Relaxed structures: BaInSnH

In BaInSnH, one In atom in 9 was replaced by Si, Ge or Pb. All runs used one cell of 36 atoms, in which the atoms and the lattice relaxed.

BaInSnH (P3m1), relaxed in r2SCAN:
{"group": "P3m1", "cell": {"a": 4.769, "c": 5.461}, "sites": [["Ba", "1a", 0, 0, 0.9985], ["H", "1c", "2/3", "1/3", 0.921], ["In", "1c", "2/3", "1/3", 0.566], ["Sn", "1b", "1/3", "2/3", 0.4349]]}

BaInSnH (P3m1), relaxed in PBEsol:
{"group": "P3m1", "cell": {"a": 4.736, "c": 5.254}, "sites": [["Ba", "1a", 0, 0, 0.0058], ["H", "1b", "1/3", "2/3", 0.0664], ["In", "1b", "1/3", "2/3", 0.4368], ["Sn", "1c", "2/3", "1/3", 0.5705]]}

BaInSnH (P3m1), relaxed in r2SCAN+rVV10:
{"group": "P3m1", "cell": {"a": 4.751, "c": 5.38}, "sites": [["Ba", "1a", 0, 0, 0.0024], ["H", "1b", "1/3", "2/3", 0.0756], ["In", "1b", "1/3", "2/3", 0.4354], ["Sn", "1c", "2/3", "1/3", 0.5661]]}

Si substituting for In in BaInSnH (P3m1), 1 in 9, relaxed in r2SCAN:
{"group": "R3m", "cell": {"a": 14.297, "c": 16.24}, "sites": [["Ba", "9b", 0.1062, 0.5531, 0.8874], ["Ba", "9b", 0.1107, 0.5553, 0.5549], ["Ba", "9b", 0.1109, 0.5554, 0.2241], ["H", "3a", 0, 0, 0.2629], ["H", "3a", 0, 0, 0.5831], ["H", "3a", 0, 0, 0.9142], ["H", "18c", 0.0001, 0.3338, 0.9159], ["In", "3a", 0, 0, 0.0331], ["In", "3a", 0, 0, 0.702], ["In", "18c", 0.0023, 0.3353, 0.0355], ["Si", "3a", 0, 0, 0.3605], ["Sn", "9b", 0.2084, 0.1042, 0.405], ["Sn", "9b", 0.2214, 0.1107, 0.0765], ["Sn", "9b", 0.2221, 0.4441, 0.4103]]}

Si substituting for In in BaInSnH (P3m1), 1 in 9, relaxed in PBEsol:
{"group": "R3m", "cell": {"a": 14.179, "c": 15.654}, "sites": [["Ba", "9b", 0.1062, 0.5531, 0.8877], ["Ba", "9b", 0.1105, 0.5553, 0.2257], ["Ba", "9b", 0.1107, 0.5553, 0.5555], ["H", "3a", 0, 0, 0.2566], ["H", "3a", 0, 0, 0.5799], ["H", "3a", 0, 0, 0.91], ["H", "18c", 0.0005, 0.3338, 0.9124], ["In", "3a", 0, 0, 0.0335], ["In", "3a", 0, 0, 0.7031], ["In", "18c", 0.0028, 0.3354, 0.0366], ["Si", "3a", 0, 0, 0.3593], ["Sn", "9b", 0.2072, 0.1036, 0.4073], ["Sn", "9b", 0.2215, 0.1108, 0.0785], ["Sn", "9b", 0.2219, 0.4438, 0.4125]]}

Si substituting for In in BaInSnH (P3m1), 1 in 9, relaxed in r2SCAN+rVV10:
{"group": "R3m", "cell": {"a": 14.224, "c": 16.022}, "sites": [["Ba", "9b", 0.106, 0.553, 0.8867], ["Ba", "9b", 0.1107, 0.5554, 0.2243], ["Ba", "9b", 0.1109, 0.5554, 0.5546], ["H", "3a", 0, 0, 0.2616], ["H", "3a", 0, 0, 0.582], ["H", "3a", 0, 0, 0.9136], ["H", "18c", 0.0003, 0.3336, 0.915], ["In", "3a", 0, 0, 0.0337], ["In", "3a", 0, 0, 0.7021], ["In", "18c", 0.0026, 0.3353, 0.0357], ["Si", "3a", 0, 0, 0.3605], ["Sn", "9b", 0.208, 0.104, 0.4064], ["Sn", "9b", 0.2217, 0.1108, 0.0776], ["Sn", "9b", 0.222, 0.444, 0.4107]]}

Si substituting for In in BaInSnH (P3m1), 1 in 9, relaxed in HSE06:
{"group": "R3m", "cell": {"a": 14.272, "c": 16.205}, "sites": [["Ba", "9b", 0.1065, 0.5532, 0.8867], ["Ba", "9b", 0.1108, 0.5554, 0.2239], ["Ba", "9b", 0.1109, 0.5555, 0.5541], ["H", "3a", 0, 0, 0.2624], ["H", "3a", 0, 0, 0.5832], ["H", "3a", 0, 0, 0.9142], ["H", "18c", 0, 0.3335, 0.9156], ["In", "3a", 0, 0, 0.0329], ["In", "3a", 0, 0, 0.7019], ["In", "18c", 0.0027, 0.3352, 0.0349], ["Si", "3a", 0, 0, 0.3602], ["Sn", "9b", 0.2078, 0.1039, 0.4062], ["Sn", "9b", 0.2217, 0.1108, 0.0779], ["Sn", "9b", 0.2219, 0.4439, 0.4113]]}

Ge substituting for In in BaInSnH (P3m1), 1 in 9, relaxed in r2SCAN:
{"group": "R3m", "cell": {"a": 14.319, "c": 16.26}, "sites": [["Ba", "9b", 0.1077, 0.5538, 0.8889], ["Ba", "9b", 0.1105, 0.5552, 0.5552], ["Ba", "9b", 0.1109, 0.5554, 0.2232], ["Ge", "3a", 0, 0, 0.3631], ["H", "3a", 0, 0, 0.2602], ["H", "3a", 0, 0, 0.582], ["H", "3a", 0, 0, 0.9143], ["H", "18c", 0.0007, 0.334, 0.249], ["In", "3a", 0, 0, 0.0329], ["In", "3a", 0, 0, 0.701], ["In", "18c", 0.0009, 0.3341, 0.0351], ["Sn", "9b", 0.2141, 0.107, 0.4057], ["Sn", "9b", 0.2213, 0.1106, 0.0769], ["Sn", "9b", 0.2222, 0.1111, 0.7436]]}

Ge substituting for In in BaInSnH (P3m1), 1 in 9, relaxed in PBEsol:
{"group": "R3m", "cell": {"a": 14.208, "c": 15.661}, "sites": [["Ba", "9b", 0.1077, 0.5539, 0.5563], ["Ba", "9b", 0.1105, 0.5552, 0.2229], ["Ba", "9b", 0.1108, 0.5554, 0.8917], ["Ge", "3a", 0, 0, 0.0291], ["H", "3a", 0, 0, 0.2455], ["H", "3a", 0, 0, 0.5766], ["H", "3a", 0, 0, 0.9205], ["H", "18c", 0.0004, 0.3336, 0.9119], ["In", "3a", 0, 0, 0.3692], ["In", "3a", 0, 0, 0.7002], ["In", "18c", 0.0013, 0.3343, 0.7029], ["Sn", "9b", 0.2131, 0.1066, 0.0745], ["Sn", "9b", 0.2213, 0.1106, 0.7453], ["Sn", "9b", 0.2221, 0.4441, 0.0788]]}

Ge substituting for In in BaInSnH (P3m1), 1 in 9, relaxed in r2SCAN+rVV10:
{"group": "R3m", "cell": {"a": 14.262, "c": 16.024}, "sites": [["Ba", "9b", 0.1078, 0.5539, 0.5557], ["Ba", "9b", 0.1105, 0.5552, 0.2222], ["Ba", "9b", 0.1109, 0.5554, 0.8902], ["Ge", "3a", 0, 0, 0.0302], ["H", "3a", 0, 0, 0.2476], ["H", "3a", 0, 0, 0.5797], ["H", "3a", 0, 0, 0.9257], ["H", "18c", 0.0006, 0.3339, 0.9146], ["In", "3a", 0, 0, 0.3681], ["In", "3a", 0, 0, 0.7], ["In", "18c", 0.001, 0.3342, 0.7022], ["Sn", "9b", 0.2141, 0.107, 0.0729], ["Sn", "9b", 0.2213, 0.1107, 0.7438], ["Sn", "9b", 0.2222, 0.4444, 0.0773]]}

Ge substituting for In in BaInSnH (P3m1), 1 in 9, relaxed in HSE06:
{"group": "R3m", "cell": {"a": 14.309, "c": 16.207}, "sites": [["Ba", "9b", 0.1082, 0.5541, 0.8883], ["Ba", "9b", 0.1108, 0.5554, 0.5547], ["Ba", "9b", 0.1109, 0.5555, 0.2226], ["Ge", "3a", 0, 0, 0.3642], ["H", "3a", 0, 0, 0.2606], ["H", "3a", 0, 0, 0.5818], ["H", "3a", 0, 0, 0.9141], ["H", "18c", 0.0002, 0.3329, 0.5818], ["In", "3a", 0, 0, 0.0329], ["In", "3a", 0, 0, 0.7008], ["In", "18c", 0.0011, 0.334, 0.0344], ["Sn", "9b", 0.2146, 0.1073, 0.4072], ["Sn", "9b", 0.2214, 0.1107, 0.0781], ["Sn", "9b", 0.2221, 0.4443, 0.4112]]}

Pb substituting for In in BaInSnH (P3m1), 1 in 9, relaxed in r2SCAN:
{"group": "R3m", "cell": {"a": 14.413, "c": 16.31}, "sites": [["Ba", "9b", 0.11, 0.555, 0.8874], ["Ba", "9b", 0.1104, 0.5552, 0.2223], ["Ba", "9b", 0.1107, 0.2213, 0.8909], ["H", "3a", 0, 0, 0.2456], ["H", "3a", 0, 0, 0.5816], ["H", "3a", 0, 0, 0.9176], ["H", "18c", 0.0007, 0.3326, 0.2486], ["In", "3a", 0, 0, 0.3651], ["In", "3a", 0, 0, 0.6997], ["In", "18c", 0.0011, 0.3366, 0.0339], ["Pb", "3a", 0, 0, 0.0436], ["Sn", "9b", 0.2174, 0.4348, 0.7423], ["Sn", "9b", 0.221, 0.1105, 0.41], ["Sn", "9b", 0.2213, 0.1106, 0.7441]]}

Pb substituting for In in BaInSnH (P3m1), 1 in 9, relaxed in PBEsol:
{"group": "R3m", "cell": {"a": 14.295, "c": 15.724}, "sites": [["Ba", "9b", 0.1101, 0.5551, 0.8891], ["Ba", "9b", 0.1103, 0.5552, 0.2237], ["Ba", "9b", 0.1105, 0.2209, 0.8921], ["H", "3a", 0, 0, 0.2417], ["H", "3a", 0, 0, 0.5774], ["H", "3a", 0, 0, 0.9098], ["H", "18c", 0.0001, 0.3324, 0.2446], ["In", "3a", 0, 0, 0.366], ["In", "3a", 0, 0, 0.7005], ["In", "18c", 0.0013, 0.3364, 0.0348], ["Pb", "3a", 0, 0, 0.0429], ["Sn", "9b", 0.2177, 0.4355, 0.7447], ["Sn", "9b", 0.221, 0.1105, 0.4123], ["Sn", "9b", 0.2214, 0.1107, 0.7459]]}

Pb substituting for In in BaInSnH (P3m1), 1 in 9, relaxed in r2SCAN+rVV10:
{"group": "R3m", "cell": {"a": 14.354, "c": 16.068}, "sites": [["Ba", "9b", 0.1101, 0.5551, 0.8878], ["Ba", "9b", 0.1105, 0.5552, 0.2225], ["Ba", "9b", 0.1106, 0.2213, 0.8912], ["H", "3a", 0, 0, 0.2447], ["H", "3a", 0, 0, 0.5802], ["H", "3a", 0, 0, 0.9162], ["H", "18c", 0.0005, 0.3326, 0.2474], ["In", "3a", 0, 0, 0.3658], ["In", "3a", 0, 0, 0.7], ["In", "18c", 0.0011, 0.3365, 0.0343], ["Pb", "3a", 0, 0, 0.0441], ["Sn", "9b", 0.2176, 0.4352, 0.7428], ["Sn", "9b", 0.2211, 0.1106, 0.4104], ["Sn", "9b", 0.2212, 0.1106, 0.7445]]}

Pb substituting for In in BaInSnH (P3m1), 1 in 9, relaxed in HSE06:
{"group": "R3m", "cell": {"a": 14.4, "c": 16.268}, "sites": [["Ba", "9b", 0.1101, 0.5551, 0.8873], ["Ba", "9b", 0.1103, 0.2207, 0.8904], ["Ba", "9b", 0.111, 0.5555, 0.2222], ["H", "3a", 0, 0, 0.2454], ["H", "3a", 0, 0, 0.5816], ["H", "3a", 0, 0, 0.9158], ["H", "18c", 0.0005, 0.3344, 0.9147], ["In", "3a", 0, 0, 0.3651], ["In", "3a", 0, 0, 0.7002], ["In", "18c", 0.0008, 0.3362, 0.0333], ["Pb", "3a", 0, 0, 0.0426], ["Sn", "9b", 0.2173, 0.4346, 0.7441], ["Sn", "9b", 0.2212, 0.1106, 0.411], ["Sn", "9b", 0.2217, 0.1108, 0.745]]}
